Relaxed structures: amorphous Ge27Si24Se26Te23

A learned potential made each cell by melting and quenching, and DFT then relaxed it at 0 K.

A cell of the glass, with its volume free (27 Ge, 26 Se, 24 Si and 23 Te atoms), relaxed in r2SCAN+rVV10:
100
Lattice="14.2656 0 0 0 14.2656 0 0 0 14.2656" pbc="T T T"
Ge 7.174 1.151 0.024
Se 2.357 2.872 0.166
Se 5.774 3.107 0.342
Te 5.824 13.201 0.521
Si 0.917 1.217 0.692
Se 8.596 5.999 0.819
Se 1.879 13.448 1.05
Si 10.311 7.488 1.151
Ge 9.143 1.583 1.48
Ge 12.53 3.654 1.503
Si 4.069 2.364 1.68
Si 9.652 9.653 1.702
Se 0.717 8.011 1.922
Te 11.904 10.802 2.004
Se 9.565 13.511 2.025
Ge 3.941 14.239 1.983
Ge 13.734 5.921 2.31
Se 13.79 1.738 2.388
Te 3.802 5.965 2.677
Si 11.54 6.551 2.907
Se 4.594 10.086 2.867
Se 11.055 4.365 3.376
Ge 7.633 13.173 3.468
Ge 8.441 2.419 3.682
Ge 4.419 3.641 3.716
Si 8.397 9.492 3.658
Se 6.512 0.98 3.785
Se 7.829 7.281 3.936
Ge 6.516 11.004 4.047
Si 1.319 8.355 4.123
Ge 6.833 4.323 4.193
Se 0.198 12.751 4.176
Se 0.222 4.962 4.352
Si 2.122 6.23 4.481
Si 3.04 9.974 4.575
Te 3.986 13.701 4.569
Ge 11.549 7.728 5.021
Si 2.137 12.088 5.132
Te 12.024 0.9 5.313
Te 10.191 10.036 5.436
Si 9.544 1.201 5.545
Ge 12.58 12.477 5.751
Si 3.198 3.602 5.854
Te 13.821 8.764 5.924
Te 8.754 13.069 5.884
Te 1.118 2.19 6.142
Si 8.332 7.007 6.191
Se 10.452 6.127 6.445
Ge 6.779 3.486 6.534
Ge 6.35 10.537 6.534
Se 2.851 5.748 6.571
Te 4.211 9.028 6.654
Si 8.394 9.142 7.095
Si 2.168 12.786 7.392
Ge 4.646 2.599 7.477
Ge 2.808 0.834 7.56
Te 8.843 2.397 7.636
Te 6.698 5.888 7.704
Ge 12.671 0.851 8.236
Te 6.148 12.563 8.179
Te 14.012 12.679 8.228
Se 13.366 5.474 8.766
Se 11.92 9.14 8.884
Si 9.625 8.799 9.112
Ge 3.747 12.115 9.091
Te 10.649 13.591 9.244
Si 12.042 7.039 9.843
Ge 2.41 1.491 9.88
Te 4.035 3.524 9.87
Se 9.768 6.645 9.919
Se 1.068 9.362 10.057
Ge 14.222 1.664 10.198
Se 4.744 8.012 10.222
Ge 3.417 10.014 10.333
Te 10.766 3.254 10.445
Si 13.255 3.876 10.449
Se 8.54 10.027 10.648
Te 3.474 13.707 11.166
Ge 10.391 0.731 11.469
Ge 14.202 11.939 11.597
Te 7.755 0.686 11.73
Te 7.554 4.486 11.904
Si 12.92 7.148 12.038
Si 0.676 8.423 12.108
Se 11.791 11.578 12.097
Si 4.23 8.183 12.45
Ge 9.043 8.622 12.523
Te 14.002 0.595 12.727
Ge 10.161 4.665 12.723
Te 13.766 4.864 12.715
Se 3.868 10.432 12.666
Se 2.291 7.007 12.876
Si 7.618 6.687 13.079
Si 11.292 8.143 13.39
Se 0.426 10.241 13.629
Ge 11.486 0.273 13.691
Si 12.331 10.202 13.825
Se 5.606 7.31 14.027
Ge 10.826 2.643 14.206
Te 8.188 10.514 14.15

A cell of the glass, with its volume free (27 Ge, 26 Se, 24 Si and 23 Te atoms), relaxed in r2SCAN+rVV10:
100
Lattice="14.21 0 0 0 14.21 0 0 0 14.21" pbc="T T T"
Ge 13.365 9.34 0.228
Te 12.995 6.667 0.357
Se 6.682 5.694 0.502
Te 7.61 10.827 0.5
Si 1.1 5.688 0.562
Se 9.519 3.773 0.844
Si 4.509 4.915 0.758
Te 3.174 7.126 0.784
Si 11.178 2.141 0.929
Ge 10.3 14.114 0.942
Te 12.296 12.407 0.973
Te 2.819 0.874 1.489
Si 0.636 2 1.782
Ge 11.02 9.336 1.855
Te 0.768 9.628 2.384
Te 6.799 0.428 2.473
Si 0.808 4.211 2.46
Ge 9.178 10.912 2.636
Si 8.879 13.305 2.765
Te 9.407 7.3 2.934
Ge 0.229 12.433 2.864
Te 5.426 9.121 3.05
Si 12.023 2.46 3.105
Te 4.898 4.176 3.254
Se 12.929 4.56 3.398
Se 13.735 0.993 3.556
Si 12.709 9.505 3.632
Si 7.871 9.233 3.748
Te 3.295 12.428 3.815
Ge 2.458 4.108 4.28
Ge 6.256 6.485 4.608
Se 10.411 2.437 4.664
Ge 5.347 14.007 4.68
Ge 9.635 0.195 4.809
Se 13.169 7.621 4.797
Si 4.824 10.772 4.914
Te 12.982 11.601 4.961
Se 6.604 12.07 5.541
Si 9.387 6.827 5.563
Se 2.408 2.209 5.706
Ge 4.893 2.236 5.81
Te 2.102 6.307 5.816
Se 7.865 8.584 5.982
Se 7.786 1.042 6.125
Te 8.083 4.836 6.117
Si 4.498 7.158 6.343
Ge 11.6 7.263 6.567
Si 4.024 9.5 6.735
Se 1.794 10.196 7.016
Te 10.837 13.316 7.005
Se 12.738 3.411 7.266
Se 3.625 13.672 7.405
Ge 9.557 10.813 7.631
Se 14.182 13.258 7.699
Si 8.926 0.451 7.996
Ge 12.911 5.701 8.08
Te 11.737 9.342 8.145
Si 2.04 12.236 8.066
Si 1.125 5.613 8.255
Se 5.022 6.149 8.345
Te 5.602 2.201 8.521
Te 5.545 10.14 8.633
Ge 2.658 3.592 8.962
Si 11.933 2.344 9.075
Se 9.653 2.184 9.261
Se 8.411 7.411 9.331
Se 1.677 7.535 9.358
Si 6.133 7.815 9.443
Ge 13.548 0.53 9.533
Se 7.675 13.478 9.473
Ge 4.928 14.021 9.467
Si 9.213 11.772 9.908
Ge 1.155 1.969 10.298
Ge 11.991 6.479 10.332
Ge 2.151 11.909 10.456
Te 13.914 10.915 10.606
Te 11.885 3.839 11.209
Ge 0.17 7.024 11.199
Se 7.647 10.598 11.176
Te 3.478 4.861 11.333
Se 8.133 4.5 11.443
Ge 12.87 13.245 11.385
Si 7.98 6.769 11.479
Te 2.697 0.15 11.618
Se 5.85 7.563 11.712
Si 10.581 12.571 11.66
Te 3.228 10.048 11.897
Ge 0.029 3.146 12.153
Se 11.07 10.445 12.432
Si 1.223 5.183 12.468
Ge 0.765 9.149 12.491
Si 8.952 9.799 12.876
Se 9.315 13.992 12.937
Se 9.377 7.539 13.096
Se 6.255 2.128 13.397
Ge 3.9 2.971 13.413
Si 7.634 3.899 13.611
Ge 13.878 13.785 13.562
Ge 13.371 1.912 14.09
Ge 2.049 13.057 14.069

A cell of the glass, with its volume free (27 Ge, 26 Se, 24 Si and 23 Te atoms), relaxed in r2SCAN+rVV10:
100
Lattice="14.4334 0 0 0 14.4334 0 0 0 14.4334" pbc="T T T"
Si 8.591 10.849 0.135
Se 3.84 8.298 0.324
Ge 7.185 0.178 0.374
Te 12.345 12.566 0.492
Se 8.918 3.825 0.764
Ge 4.949 1.202 1.088
Se 10.469 8.219 1.3
Ge 10.648 10.706 1.325
Ge 3.143 13.927 1.303
Si 2.151 7.234 1.484
Se 7.197 6.545 1.602
Se 7.238 10.284 1.867
Te 13.682 1.427 2.047
Se 0.083 10.324 1.952
Ge 11.406 0.06 2.376
Si 8.413 8.31 2.399
Se 7.982 13.767 2.505
Se 4.194 12.188 2.591
Ge 1.039 14.151 2.667
Te 5.973 2.728 2.967
Te 2.861 5.33 3.021
Si 0.959 8.517 3.031
Se 13.738 7.027 3.64
Si 7.855 1.245 3.739
Te 4.76 9.119 3.694
Ge 0.093 12.041 3.671
Se 9.853 2.462 3.929
Te 10.648 10.765 3.873
Ge 12.193 12.826 4.195
Ge 5.835 6.749 4.449
Te 2.445 0.705 4.646
Si 0.857 5.612 4.58
Se 14.328 3.55 4.699
Si 2.476 9.202 4.688
Si 3.453 12.843 4.695
Te 8.365 7.907 4.839
Si 1.752 11.362 5.263
Se 7.574 0.632 5.931
Se 5.286 12.6 6.069
Ge 9.547 1.916 6.221
Te 13.013 9.222 6.428
Ge 11.67 12.679 6.64
Si 2.764 8.033 6.686
Si 1.349 6.271 6.796
Se 3.402 3.207 6.864
Si 14.052 3.666 6.973
Te 5.102 7.121 7.049
Te 9.301 11.549 7
Ge 5.513 4.354 7.316
Ge 11.246 0.533 7.37
Te 13.717 1.177 7.36
Te 12.168 5.385 7.381
Si 1.242 11.525 7.561
Si 13.879 7.203 7.698
Te 8.928 3.813 7.878
Ge 13.285 11.311 8.014
Ge 1.671 4.298 8.114
Si 4.454 12.439 8.209
Si 2.368 9.603 8.372
Se 2.358 13.335 8.502
Se 4.478 10.292 8.96
Ge 7.208 7.851 9.381
Te 9.9 8.304 9.435
Ge 9.674 10.991 9.498
Te 10 0.53 9.724
Se 5.35 4.27 9.782
Te 6.135 13.607 9.759
Ge 10.496 3.19 9.951
Se 13.962 7.543 9.975
Ge 11.998 11.546 10.148
Si 1.582 8.546 10.294
Se 2.786 1.788 10.417
Si 7.016 5.606 10.613
Ge 14.308 0.763 10.687
Ge 1.568 3.992 10.657
Te 13.065 3.171 10.935
Se 3.094 6.96 11.02
Ge 7.673 11.818 10.955
Ge 12.068 13.856 11.067
Si 8.694 4.065 11.407
Te 6.512 9.497 11.576
Se 7.424 2.256 12.042
Ge 10.559 8.33 11.985
Se 1.658 9.889 12.149
Te 12.475 10.038 12.221
Si 2.558 1.232 12.638
Se 5.973 6.021 12.673
Te 11.649 6.1 12.769
Si 2.405 7.899 13.028
Se 0.338 1.272 13.126
Ge 10.662 13.532 13.073
Ge 8.51 8.911 13.197
Te 3.41 13.312 13.185
Ge 8.223 12.823 13.275
Si 9.395 5.122 13.361
Se 10.816 1.398 13.724
Si 7.78 6.751 13.848
Te 3.895 2.951 13.939
Si 8.626 1.922 13.969
Se 0.864 6.597 14.107

A cell of the glass, with its volume free (27 Ge, 26 Se, 24 Si and 23 Te atoms), relaxed in r2SCAN+rVV10:
100
Lattice="14.0898 0 0 0 14.0898 0 0 0 14.0898" pbc="T T T"
Te 8.427 2.902 0.176
Te 7.693 9.507 0.223
Ge 1.868 2.813 0.402
Si 6.077 3.631 0.945
Te 13.302 8.512 0.907
Se 5.644 5.879 1.032
Te 13.201 1.722 1.119
Ge 11.937 4.708 1.061
Si 9.693 10.701 1.083
Ge 13.552 13.082 1.12
Te 5.633 12.813 1.679
Se 9.393 12.815 1.903
Te 2.16 10.208 1.997
Si 9.213 6.028 2.097
Ge 9.893 3.693 2.348
Se 2.223 4.389 2.304
Ge 12.911 6.54 2.561
Ge 6.519 9.009 2.598
Si 7.057 6.661 2.655
Ge 4.638 10.669 2.765
Ge 11.686 13.028 2.801
Se 5.686 2.525 2.892
Si 10.206 9.73 3.178
Te 1.386 13.863 3.422
Si 3.991 3.859 3.663
Ge 13.69 1.762 3.757
Te 10.651 7.262 3.859
Ge 9.312 1.715 3.958
Se 3.998 7.666 4.024
Se 0.543 7.136 4.117
Te 12.239 10.751 4.133
Ge 11.573 0.755 4.531
Te 8.055 10.036 4.471
Se 7.151 5.654 4.693
Si 4.843 5.782 4.784
Se 6.492 13.88 4.984
Si 4.12 11.083 5.123
Si 0.706 3.395 5.314
Se 1.914 10.457 5.378
Ge 2.673 0.479 5.503
Si 2.971 2.813 5.483
Si 0.47 5.705 5.888
Si 4.535 13.219 5.989
Se 8.821 2.37 6.412
Si 7.74 0.425 6.801
Te 5.257 9.565 6.882
Te 9.479 12.549 6.859
Ge 11.528 0.452 7.058
Si 4.338 5.51 7.056
Si 2.702 9.135 7.094
Te 13.406 12.421 7.162
Ge 2.277 6.731 7.307
Se 10.631 5.674 7.371
Si 12.85 6.287 7.401
Se 13.031 8.61 7.381
Ge 1.187 0.264 7.458
Te 13.834 2.453 7.5
Se 3.962 3.288 7.493
Se 7.645 7.257 8.216
Si 4.77 13.205 8.335
Se 6.547 0.566 8.721
Si 5.752 6.141 8.867
Se 2.251 10.375 8.97
Ge 4.758 10.905 9.328
Ge 10.047 12.075 9.42
Te 2.847 0.459 9.486
Si 12.733 9.076 9.604
Ge 12.524 11.568 9.59
Te 13.393 5.358 9.701
Si 10.925 5.774 9.659
Ge 2.263 6.776 9.824
Te 7.832 10.693 9.995
Se 6.237 4.335 10.147
Se 4.536 7.672 10.13
Se 10.74 7.945 10.53
Ge 8.07 7.972 10.519
Se 9.375 14.008 10.711
Se 2.423 4.612 10.846
Te 13.083 1.399 10.911
Se 9.973 4.149 10.866
Ge 0.423 8.072 11.037
Ge 2.042 12.325 11.119
Ge 13.692 12.982 11.299
Ge 4.616 5.191 11.925
Se 5.876 13.474 11.923
Ge 8.068 12.346 12.311
Ge 8.272 5.177 12.405
Se 0.835 10.141 12.433
Ge 10.933 0.899 12.487
Se 4.563 10.199 12.86
Te 11.082 10.681 13.061
Te 4.666 2.707 13.213
Si 12.185 12.971 13.178
Te 13.886 4.571 13.284
Si 0.38 7.062 13.254
Si 4.621 12.448 13.505
Te 2.416 13.591 13.453
Se 2.64 7.176 13.675
Si 2.602 9.479 13.741
Te 10.266 6.586 13.983

A cell of the glass, with its volume free (27 Ge, 26 Se, 24 Si and 23 Te atoms), relaxed in r2SCAN+rVV10:
100
Lattice="14.2783 0 0 0 14.2783 0 0 0 14.2783" pbc="T T T"
Se 8.03 6.56 0.11
Te 3.358 10.768 0.063
Se 0.685 4.101 0.261
Si 5.601 0.571 0.536
Si 9.463 4.802 0.508
Ge 2.218 8.521 0.579
Ge 9.427 8.437 0.688
Te 3.772 6.308 0.861
Te 7.939 10.512 1.254
Se 4.001 2.014 1.399
Te 11.638 5.642 1.518
Ge 14.041 0.749 1.623
Si 0.112 12.66 1.609
Se 11.777 1.492 1.783
Ge 12.848 9.33 1.864
Te 8.316 3.059 1.96
Se 6.16 13.257 1.969
Te 12.121 11.792 2.275
Si 10.97 7.926 2.448
Si 0.783 8.688 2.542
Ge 4.331 11.526 2.494
Ge 2.037 12.534 3.075
Ge 2.638 5.129 3.241
Te 0.24 6.38 3.271
Se 0.517 1.701 3.736
Si 8.166 10.355 3.787
Si 12.374 1.726 4.001
Si 9.56 8.511 4.336
Te 1.572 10.223 4.349
Se 11.746 3.841 4.543
Se 8.318 6.6 4.518
Te 9.01 12.621 4.513
Te 5.899 9.625 4.791
Te 3.273 7.103 4.922
Ge 0.802 13.682 4.972
Se 5.819 4.024 5.101
Se 11.751 0.171 5.359
Te 5.509 13.963 5.55
Se 8.572 1.963 6.319
Se 0.808 3.994 6.347
Ge 5.075 5.967 6.285
Si 5.414 11.544 6.436
Ge 2.908 14.069 6.411
Si 7.303 6.936 6.597
Te 10.41 9.388 6.577
Ge 12.669 3.923 6.698
Si 7.06 3.49 6.941
Si 8.699 12.722 7.076
Te 11.89 6.308 7.179
Te 3.113 11.622 7.482
Ge 7.243 0.318 7.682
Si 8.122 8.917 7.652
Si 7.209 11.112 7.868
Te 13.854 0.583 8.005
Se 8.095 5.256 7.99
Se 1.241 8.04 8.025
Ge 4.035 4.871 8.294
Ge 10.783 13.31 8.287
Ge 2.24 1.342 8.44
Si 1.849 3.809 8.38
Se 13.888 11.308 8.53
Ge 12.209 2.519 8.654
Te 5.428 2.643 8.768
Si 13.756 6.693 8.764
Se 4.89 8.65 9.351
Te 9.919 1.477 9.526
Si 0.196 9.383 9.519
Si 0.513 4.971 9.977
Te 8.869 8.18 9.954
Te 6.859 12.134 10.118
Ge 3.959 6.494 10.182
Se 12.696 8.16 10.21
Se 2.208 0.016 10.519
Si 12.92 12.115 10.476
Ge 14.089 14.23 10.537
Te 10.454 11.914 10.554
Ge 12.973 3.624 10.725
Si 6.559 8.043 10.922
Ge 4.776 10.707 11.232
Se 11.094 5.042 11.325
Se 1.48 9.923 11.425
Se 5.883 5.941 11.476
Ge 1.838 6.243 11.54
Ge 13.237 1.609 12.1
Ge 10.748 1.436 12.249
Te 7.494 3.033 12.165
Se 3.614 3.317 12.184
Ge 13.744 11.031 12.447
Si 9.902 3.664 12.732
Se 6.201 9.319 12.725
Ge 0.772 8.019 12.86
Se 10.618 8.946 12.93
Se 4.431 14.116 12.953
Si 2.49 4.894 13.382
Si 3.11 1.583 13.602
Se 0.381 12.883 13.577
Te 9.312 14.025 13.611
Ge 12.853 9.056 13.701
Ge 0.693 1.794 13.876
Si 7.663 1.609 14.244

A cell of the glass, with its volume free (27 Ge, 26 Se, 24 Si and 23 Te atoms), relaxed in r2SCAN+rVV10:
100
Lattice="14.284 0 0 0 14.284 0 0 0 14.284" pbc="T T T"
Ge 1.535 13.568 0.413
Te 6.353 11.124 0.522
Se 0.984 6.993 0.827
Te 11.167 2.482 0.855
Te 2.837 4.075 0.911
Ge 11.062 5.262 1.209
Si 4.062 10.289 1.284
Si 3.927 1.904 1.577
Ge 6.692 13.656 1.597
Ge 0.411 3.644 1.819
Se 9.27 8.368 1.839
Te 6.348 2.569 1.948
Ge 2.393 11.834 1.901
Te 13.681 14.031 2.043
Se 12.903 9.701 2.102
Ge 13.679 5.947 2.494
Si 1.818 8.175 2.567
Te 9.246 13.151 2.638
Si 0.784 10.229 2.724
Se 6.319 6.428 2.839
Se 4.015 8.698 2.961
Se 9.555 4.737 3.08
Si 0.586 1.657 3.22
Si 8.534 6.728 3.28
Ge 2.868 1.05 3.574
Si 5.878 4.364 3.727
Si 9.711 9.365 3.863
Ge 3.276 12.939 3.92
Ge 5.768 13.117 3.916
Ge 8.976 1.355 3.953
Si 12.009 9.648 4.239
Se 1.317 6.803 4.388
Si 8.648 11.338 4.362
Se 6.435 10.862 4.499
Se 3.815 4.577 4.659
Si 0.621 10.603 5.001
Te 12.103 3.857 5.191
Si 7.219 0.275 5.309
Se 8.937 7.75 5.302
Se 12.808 11.469 5.34
Se 7.322 3.864 5.45
Ge 14.036 2.131 5.454
Ge 3.706 2.312 5.505
Se 12.362 7.842 5.641
Si 10.747 1.706 5.746
Si 0.273 8.379 5.775
Se 2.267 11.885 5.916
Se 12.594 0.358 6.196
Si 6.067 2.088 6.21
Se 9.663 11.74 6.35
Si 1.7 2.466 6.985
Ge 7.898 13.178 7.127
Te 6.111 7.207 7.416
Se 9.816 2.359 7.81
Se 1.79 4.582 7.802
Se 1.139 8.026 7.844
Ge 5.987 11.776 7.919
Te 4.418 14.044 7.913
Te 8.122 5.429 8.172
Ge 5.32 2.249 8.48
Ge 9.253 0.21 8.708
Te 12.213 5.717 8.93
Te 0.932 0.916 8.951
Ge 3.834 4.249 9.076
Se 9.051 9.044 9.338
Si 4.71 6.528 9.385
Te 11.527 13.456 9.434
Si 13.835 7.592 9.457
Te 3.198 10.313 9.82
Te 12.948 10.015 9.983
Ge 2.908 13.753 10.126
Ge 8.457 6.891 10.291
Te 6.917 11.915 10.464
Ge 0.27 3.067 10.727
Si 7.842 14.241 10.669
Ge 3.19 7.842 10.826
Si 10.49 9.841 10.886
Te 6.377 2.072 10.967
Se 10.529 3.104 11.146
Se 0.86 7.019 11.158
Si 11.664 5.038 11.357
Te 2.889 3.765 11.519
Te 6.165 6.711 11.478
Ge 10.584 12.221 11.541
Ge 3.828 1.245 11.774
Si 10.041 6.533 12.059
Si 3.4 11.081 12.236
Te 1.065 12.188 12.423
Se 14.157 1.424 12.59
Ge 13.731 9.916 12.75
Se 10.602 8.619 12.834
Te 9.029 13.941 12.847
Ge 5.204 12.675 12.873
Se 13.33 5.046 12.969
Ge 9.184 2.987 13.243
Te 3.421 8.919 13.562
Te 12.011 11.859 13.649
Se 8.999 5.544 13.857
Ge 3.815 0.222 14.113
Si 13.435 2.986 14.074
